Relaxed point defects in PbSr3Se4 (I-43m)

Each is one defect in a periodic cell, named by the atoms that it adds and removes. Nearby atoms may have rearranged, and its site needn't be the most stable one. Unless it was free, the lattice is the bulk crystal's, which may come from another functional.

As in place of one Se atom (AsPb8Se31Sr24, charge +1, atomic moments summing to 1.1 μB), loosely relaxed in r2SCAN+rVV10:
64
Lattice="0 0 -12.4461 0 12.4461 0 12.4461 0 0" pbc="T T T"
Sr 4.652 4.622 -10.952
Pb 1.549 1.544 -10.902
Se 4.661 1.543 -10.912
Sr 7.782 1.557 -10.888
Se 10.885 1.564 -10.887
Se 1.559 4.676 -10.881
Se 7.752 4.682 -10.862
Sr 10.877 4.657 -10.915
Se 4.671 7.738 -10.867
Sr 1.548 7.806 -10.898
Sr 7.786 7.795 -10.882
Se 10.892 7.779 -10.884
Se 1.555 10.895 -10.887
Sr 4.654 10.88 -10.898
Se 7.78 10.899 -10.88
Pb 10.892 10.896 -10.894
Sr 4.648 1.502 -7.825
Sr 10.879 1.532 -7.792
Se 1.55 1.563 -7.775
Se 7.76 1.586 -7.764
Sr 1.479 4.647 -7.796
Pb 7.794 4.678 -7.761
Se 10.798 4.665 -7.78
Se 1.572 7.743 -7.777
Se 7.767 7.746 -7.772
Pb 4.684 7.815 -7.758
Sr 10.872 7.798 -7.776
Sr 1.549 10.881 -7.791
Se 4.67 10.874 -7.777
Sr 7.785 10.87 -7.778
Se 10.89 10.888 -7.774
As 4.809 4.777 -7.647
Se 4.675 1.591 -4.698
Sr 7.789 1.56 -4.653
Se 10.894 1.567 -4.667
Se 1.581 4.672 -4.699
Se 7.757 4.671 -4.694
Sr 10.874 4.673 -4.65
Sr 1.567 7.786 -4.665
Se 4.677 7.752 -4.68
Se 10.892 7.776 -4.67
Se 1.562 10.892 -4.666
Sr 4.667 10.87 -4.658
Se 7.776 10.887 -4.668
Sr 1.552 1.549 -4.648
Pb 4.686 4.686 -4.637
Pb 7.789 7.804 -4.65
Sr 10.898 10.896 -4.647
Sr 4.653 1.54 -1.566
Se 1.556 1.565 -1.557
Pb 10.892 1.551 -1.552
Sr 1.542 4.657 -1.566
Se 4.67 4.666 -1.608
Sr 7.79 4.671 -1.573
Se 10.888 4.673 -1.56
Se 1.562 7.779 -1.558
Sr 4.668 7.794 -1.575
Se 7.774 7.776 -1.558
Sr 10.895 7.802 -1.552
Pb 1.555 10.896 -1.552
Se 4.669 10.891 -1.555
Se 7.778 1.57 -1.549
Sr 7.794 10.9 -1.545
Se 10.895 10.9 -1.549

As in place of one Se atom (AsPb8Se31Sr24, charge +3), relaxed in r2SCAN+rVV10:
64
Lattice="0 0 -12.4461 0 12.4461 0 12.4461 0 0" pbc="T T T"
Sr 4.238 4.236 -11.456
Pb 1.425 1.424 -10.899
Se 4.614 1.366 -10.888
Sr 7.733 1.505 -10.855
Se 10.814 1.571 -10.851
Se 1.369 4.61 -10.888
Se 7.422 4.701 -10.914
Sr 10.775 4.654 -10.887
Se 4.702 7.423 -10.909
Sr 1.507 7.729 -10.853
Se 1.573 10.81 -10.851
Sr 4.657 10.772 -10.887
Sr 7.851 7.848 -10.759
Se 10.895 7.76 -10.808
Se 7.763 10.893 -10.81
Pb 10.889 10.887 -10.844
As 5.731 5.727 -9.408
Sr 4.676 1.427 -7.8
Sr 10.882 1.548 -7.757
Se 1.605 1.602 -7.781
Sr 1.43 4.672 -7.8
Sr 1.552 10.881 -7.757
Se 7.747 1.67 -7.74
Se 10.802 4.705 -7.735
Se 1.674 7.744 -7.738
Sr 10.956 7.869 -7.696
Se 4.707 10.798 -7.736
Se 10.94 10.937 -7.727
Sr 7.87 10.953 -7.698
Se 7.923 7.92 -7.585
Pb 7.96 4.786 -7.495
Pb 4.785 7.959 -7.495
Se 4.669 1.556 -4.718
Pb 4.6 4.603 -4.725
Se 1.557 4.668 -4.717
Se 7.773 4.689 -4.661
Se 4.688 7.772 -4.659
Sr 1.54 1.539 -4.642
Sr 7.796 1.568 -4.625
Se 10.892 1.578 -4.637
Sr 10.871 4.673 -4.592
Sr 1.569 7.795 -4.621
Se 10.918 7.783 -4.595
Pb 7.902 7.902 -4.574
Se 1.579 10.891 -4.636
Sr 4.675 10.87 -4.595
Se 7.784 10.918 -4.596
Sr 10.915 10.915 -4.586
Se 4.602 4.601 -1.933
Sr 4.638 1.396 -1.629
Sr 1.4 4.636 -1.625
Sr 7.731 4.695 -1.626
Sr 4.695 7.729 -1.622
Pb 10.859 1.534 -1.532
Se 1.554 1.553 -1.532
Se 7.74 1.59 -1.502
Se 10.79 4.674 -1.506
Se 1.59 7.739 -1.5
Sr 10.891 7.808 -1.485
Se 4.676 10.787 -1.507
Pb 1.535 10.857 -1.53
Sr 7.811 10.89 -1.488
Se 10.904 10.901 -1.489
Se 7.774 7.774 -1.44

As in place of one Se atom (AsPb8Se31Sr24, charge +2, atomic moments summing to 0.5 μB), relaxed in r2SCAN+rVV10:
64
Lattice="0 0 -12.4461 0 12.4461 0 12.4461 0 0" pbc="T T T"
Pb 1.639 1.637 -10.95
Se 4.749 1.462 -10.914
Sr 7.872 1.547 -10.915
Se 10.995 1.605 -10.878
Sr 4.573 4.572 -10.9
Se 1.465 4.747 -10.913
Se 7.699 4.655 -10.878
Sr 10.813 4.698 -10.947
Se 4.658 7.696 -10.878
Sr 7.769 7.767 -10.894
Se 10.889 7.818 -10.88
Sr 1.55 7.87 -10.915
Sr 4.702 10.809 -10.949
Se 7.821 10.887 -10.88
Pb 10.928 10.925 -10.918
Se 1.608 10.993 -10.877
As 2.053 2.049 -7.887
Sr 5.028 1.13 -7.784
Se 7.955 1.542 -7.78
Sr 10.951 1.638 -7.795
Se 3.778 3.773 -7.838
Pb 7.757 4.685 -7.763
Se 10.596 4.751 -7.781
Sr 1.134 5.025 -7.782
Pb 4.688 7.754 -7.763
Se 7.763 7.759 -7.785
Sr 10.836 7.92 -7.783
Se 1.549 7.953 -7.779
Se 4.756 10.592 -7.782
Sr 7.923 10.832 -7.783
Sr 1.641 10.95 -7.795
Se 11.015 11.01 -7.776
Se 4.74 1.479 -4.671
Se 10.991 1.61 -4.69
Se 1.482 4.738 -4.67
Se 7.717 4.655 -4.683
Se 4.658 7.713 -4.683
Se 10.887 7.821 -4.686
Se 7.824 10.885 -4.685
Se 1.612 10.988 -4.691
Sr 1.643 1.64 -4.55
Sr 7.856 1.561 -4.65
Pb 4.6 4.597 -4.588
Sr 10.807 4.716 -4.618
Pb 7.787 7.784 -4.636
Sr 1.563 7.854 -4.648
Sr 4.72 10.804 -4.62
Sr 10.945 10.943 -4.639
Sr 4.725 1.489 -1.559
Se 7.844 1.552 -1.558
Se 4.628 4.625 -1.634
Sr 1.494 4.722 -1.557
Sr 7.757 4.67 -1.577
Se 10.848 4.699 -1.559
Se 1.554 7.841 -1.557
Sr 4.672 7.754 -1.576
Se 7.772 7.771 -1.564
Sr 10.879 7.83 -1.556
Se 4.701 10.844 -1.561
Sr 7.832 10.878 -1.557
Se 1.613 1.611 -1.46
Pb 10.906 1.583 -1.543
Pb 1.585 10.904 -1.542
Se 10.933 10.929 -1.546

As in place of one Se atom (AsPb16Se63Sr48, charge -1), relaxed in r2SCAN+rVV10:
128
Lattice="-12.4461 -12.4461 0 -12.4461 0 -12.4461 0 -12.4461 -12.4461" pbc="T T T"
Pb -23.339 -23.338 -23.338
Sr -20.228 -20.227 -23.321
Sr -17.125 -17.124 -23.315
Pb -14.007 -14.006 -23.336
Sr -20.231 -23.32 -20.229
Sr -23.321 -20.23 -20.229
As -20.21 -20.208 -20.208
Pb -17.298 -20.231 -20.23
Pb -20.232 -17.296 -20.23
Se -17.106 -17.104 -20.223
Sr -14.021 -17.14 -20.224
Sr -17.141 -14.019 -20.225
Se -14.01 -14.01 -20.232
Sr -10.897 -14.005 -20.241
Sr -14.006 -10.896 -20.241
Se -10.905 -10.905 -20.235
Pb -20.231 -20.23 -17.299
Sr -17.125 -23.314 -17.123
Se -17.107 -20.222 -17.105
Sr -14.021 -20.222 -17.142
Sr -23.315 -17.124 -17.123
Se -20.223 -17.106 -17.105
Pb -17.138 -17.138 -17.138
Se -14 -17.111 -17.114
Sr -10.88 -17.117 -17.116
Sr -20.223 -14.02 -17.142
Se -17.112 -14 -17.114
Sr -14.006 -14.004 -17.105
Se -10.895 -14.003 -17.115
Sr -7.781 -14.017 -17.115
Sr -17.118 -10.879 -17.116
Se -14.004 -10.894 -17.114
Sr -10.89 -10.889 -17.108
Se -7.785 -10.913 -17.123
Sr -14.018 -7.78 -17.115
Se -10.914 -7.784 -17.124
Pb -14.008 -23.335 -14.007
Sr -17.142 -20.225 -14.019
Se -14.009 -20.231 -14.011
Sr -10.897 -20.242 -14.005
Sr -20.225 -17.142 -14.019
Se -17.114 -17.114 -14
Sr -14.008 -17.105 -14.006
Se -10.898 -17.115 -14.002
Sr -7.783 -17.114 -14.016
Pb -23.336 -14.007 -14.008
Se -20.232 -14.008 -14.01
Sr -17.106 -14.007 -14.007
Se -14.004 -14.003 -14.002
Pb -10.89 -14.002 -14.002
Se -7.785 -13.995 -13.997
Sr -4.66 -14.005 -14.005
Sr -20.243 -10.896 -14.004
Se -17.116 -10.898 -14.002
Pb -14.003 -10.889 -14.002
Se -10.899 -10.898 -14.006
Sr -7.796 -10.868 -14.009
Se -4.666 -10.899 -14.005
Sr -17.115 -7.782 -14.016
Se -13.995 -7.784 -13.997
Sr -10.868 -7.795 -14.009
Sr -14.005 -4.659 -14.004
Se -10.9 -4.665 -14.005
Se -7.782 -7.782 -13.93
Sr -14.004 -20.242 -10.897
Se -10.903 -20.235 -10.905
Sr -17.118 -17.116 -10.88
Se -14.005 -17.114 -10.895
Sr -10.89 -17.107 -10.888
Se -7.784 -17.121 -10.913
Sr -20.243 -14.003 -10.897
Se -17.115 -14.004 -10.896
Pb -14.002 -14.001 -10.889
Se -10.9 -14.005 -10.898
Sr -7.796 -14.007 -10.869
Se -4.665 -14.007 -10.898
Se -20.236 -10.902 -10.904
Sr -17.108 -10.889 -10.888
Se -14.006 -10.899 -10.899
Pb -10.889 -10.889 -10.888
Se -7.785 -10.893 -10.895
Sr -4.66 -10.895 -10.894
Se -1.56 -10.896 -10.896
Se -17.123 -7.783 -10.913
Sr -14.008 -7.795 -10.869
Se -10.894 -7.784 -10.896
Sr -7.779 -7.778 -10.87
Se -4.662 -7.781 -10.882
Se -14.008 -4.664 -10.897
Sr -10.896 -4.659 -10.893
Se -7.783 -4.66 -10.882
Se -10.897 -1.56 -10.895
Sr -14.017 -17.114 -7.782
Se -10.914 -17.126 -7.782
Sr -17.114 -14.016 -7.782
Se -13.997 -13.996 -7.785
Sr -10.868 -14.01 -7.795
Se -7.779 -13.93 -7.782
Se -17.126 -10.913 -7.782
Sr -14.01 -10.867 -7.795
Se -10.896 -10.896 -7.785
Sr -7.781 -10.87 -7.779
Se -4.665 -10.882 -7.78
Se -13.931 -7.779 -7.781
Sr -10.87 -7.78 -7.78
Se -7.773 -7.771 -7.771
Pb -4.666 -7.78 -7.782
Se -1.567 -7.781 -7.783
Se -10.883 -4.665 -7.78
Pb -7.781 -4.665 -7.782
Se -4.667 -4.666 -7.78
Se -7.781 -1.566 -7.783
Sr -14.003 -14.002 -4.66
Se -10.897 -14.006 -4.665
Se -14.008 -10.895 -4.665
Sr -10.896 -10.895 -4.66
Se -7.784 -10.882 -4.662
Se -10.883 -7.783 -4.663
Pb -7.782 -7.781 -4.666
Se -4.669 -7.779 -4.667
Se -7.78 -4.668 -4.667
Pb -4.672 -4.671 -4.671
Se -1.561 -4.667 -4.67
Se -4.668 -1.561 -4.671
Se -10.896 -10.895 -1.561
Se -7.783 -7.783 -1.567
Se -4.67 -4.67 -1.561
Se -1.56 -1.559 -1.559

As in place of one Se atom (AsPb16Se63Sr48, atomic moments summing to 0.5 μB), relaxed in r2SCAN+rVV10:
128
Lattice="-12.4461 -12.4461 0 -12.4461 0 -12.4461 0 -12.4461 -12.4461" pbc="T T T"
Sr -20.24 -20.219 -23.359
Pb -23.342 -23.346 -23.345
Sr -17.112 -17.119 -23.334
Pb -14 -14.005 -23.342
Sr -23.333 -20.249 -20.254
Pb -20.185 -17.181 -20.253
Sr -20.237 -23.361 -20.219
As -20.137 -20.19 -20.176
Pb -17.163 -20.192 -20.184
Se -17.106 -17.122 -20.225
Sr -14.007 -17.12 -20.227
Sr -17.119 -14.014 -20.227
Se -14.002 -14.009 -20.23
Sr -10.891 -14.015 -20.241
Sr -14.008 -10.898 -20.242
Se -10.898 -10.908 -20.235
Pb -20.176 -20.254 -17.177
Sr -17.112 -23.336 -17.118
Se -17.111 -20.225 -17.123
Sr -14.007 -20.225 -17.122
Sr -23.31 -17.125 -17.124
Se -20.208 -17.111 -17.105
Pb -17.125 -17.097 -17.101
Se -13.998 -17.115 -17.118
Sr -10.869 -17.121 -17.12
Sr -20.22 -14.015 -17.124
Se -17.106 -14.005 -17.113
Sr -13.996 -14.004 -17.101
Se -10.886 -14.008 -17.115
Sr -7.773 -14.03 -17.112
Sr -17.118 -10.877 -17.118
Se -14.004 -10.894 -17.115
Sr -10.893 -10.896 -17.105
Se -7.776 -10.902 -17.114
Sr -14.01 -7.779 -17.121
Se -10.878 -7.79 -17.144
Pb -14 -23.343 -14.005
Sr -17.117 -20.227 -14.013
Se -14 -20.23 -14.01
Sr -10.891 -20.242 -14.015
Sr -20.223 -17.119 -14.015
Se -17.109 -17.114 -14.006
Sr -13.999 -17.101 -14.005
Se -10.89 -17.115 -14.007
Sr -7.776 -17.111 -14.029
Pb -23.333 -14.007 -14.008
Se -20.223 -13.998 -14.001
Sr -17.096 -14 -13.999
Se -13.998 -14.003 -14.002
Pb -10.889 -14.003 -14.003
Se -7.778 -13.999 -13.999
Sr -4.651 -14.005 -14.004
Sr -20.238 -10.893 -14.008
Se -17.112 -10.893 -14.005
Pb -14.001 -10.894 -14.005
Se -10.893 -10.895 -14.005
Sr -7.793 -10.887 -13.999
Se -4.663 -10.896 -14.005
Sr -17.11 -7.781 -14.021
Se -13.996 -7.784 -14.008
Sr -10.881 -7.794 -14.015
Se -7.775 -7.779 -13.991
Sr -13.998 -4.657 -14.009
Se -10.892 -4.668 -14.007
Sr -14.007 -20.243 -10.899
Se -10.898 -20.235 -10.91
Sr -17.117 -17.119 -10.878
Se -14.006 -17.114 -10.895
Sr -10.894 -17.104 -10.895
Se -7.776 -17.116 -10.904
Sr -20.238 -14.006 -10.894
Se -17.112 -14.008 -10.891
Pb -14.001 -14.004 -10.892
Se -10.895 -14.004 -10.896
Sr -7.793 -13.998 -10.883
Se -4.662 -14.007 -10.895
Se -20.23 -10.884 -10.887
Sr -17.102 -10.894 -10.891
Se -14.002 -10.897 -10.897
Pb -10.895 -10.895 -10.894
Se -7.784 -10.887 -10.892
Sr -4.657 -10.895 -10.893
Se -1.555 -10.897 -10.896
Se -17.126 -7.781 -10.89
Sr -14.002 -7.798 -10.896
Se -10.889 -7.788 -10.897
Sr -7.779 -7.778 -10.88
Se -4.669 -7.783 -10.892
Se -14.003 -4.669 -10.896
Sr -10.89 -4.662 -10.897
Se -7.779 -4.67 -10.885
Se -10.891 -1.56 -10.895
Sr -14.011 -17.119 -7.78
Se -10.884 -17.143 -7.787
Sr -17.108 -14.023 -7.78
Se -13.996 -14.009 -7.784
Sr -10.877 -14.014 -7.794
Se -7.771 -13.974 -7.779
Se -17.123 -10.894 -7.779
Sr -14.003 -10.896 -7.797
Se -10.892 -10.896 -7.788
Sr -7.781 -10.878 -7.779
Se -4.672 -10.89 -7.781
Se -14 -7.782 -7.784
Sr -10.877 -7.789 -7.788
Se -7.776 -7.781 -7.781
Pb -4.663 -7.786 -7.786
Se -1.551 -7.784 -7.787
Se -10.885 -4.681 -7.783
Pb -7.775 -4.675 -7.782
Se -4.666 -4.678 -7.78
Se -7.776 -1.572 -7.778
Sr -13.995 -14.008 -4.658
Se -10.888 -14.009 -4.667
Se -14.002 -10.893 -4.669
Sr -10.889 -10.899 -4.662
Se -7.781 -10.883 -4.67
Se -10.885 -7.786 -4.679
Pb -7.775 -7.782 -4.676
Se -4.667 -7.779 -4.677
Se -7.77 -4.678 -4.676
Pb -4.662 -4.675 -4.674
Se -1.556 -4.67 -4.672
Se -4.661 -1.567 -4.67
Se -10.89 -10.894 -1.56
Se -7.78 -7.778 -1.571
Se -4.664 -4.67 -1.566
Se -1.553 -1.559 -1.558
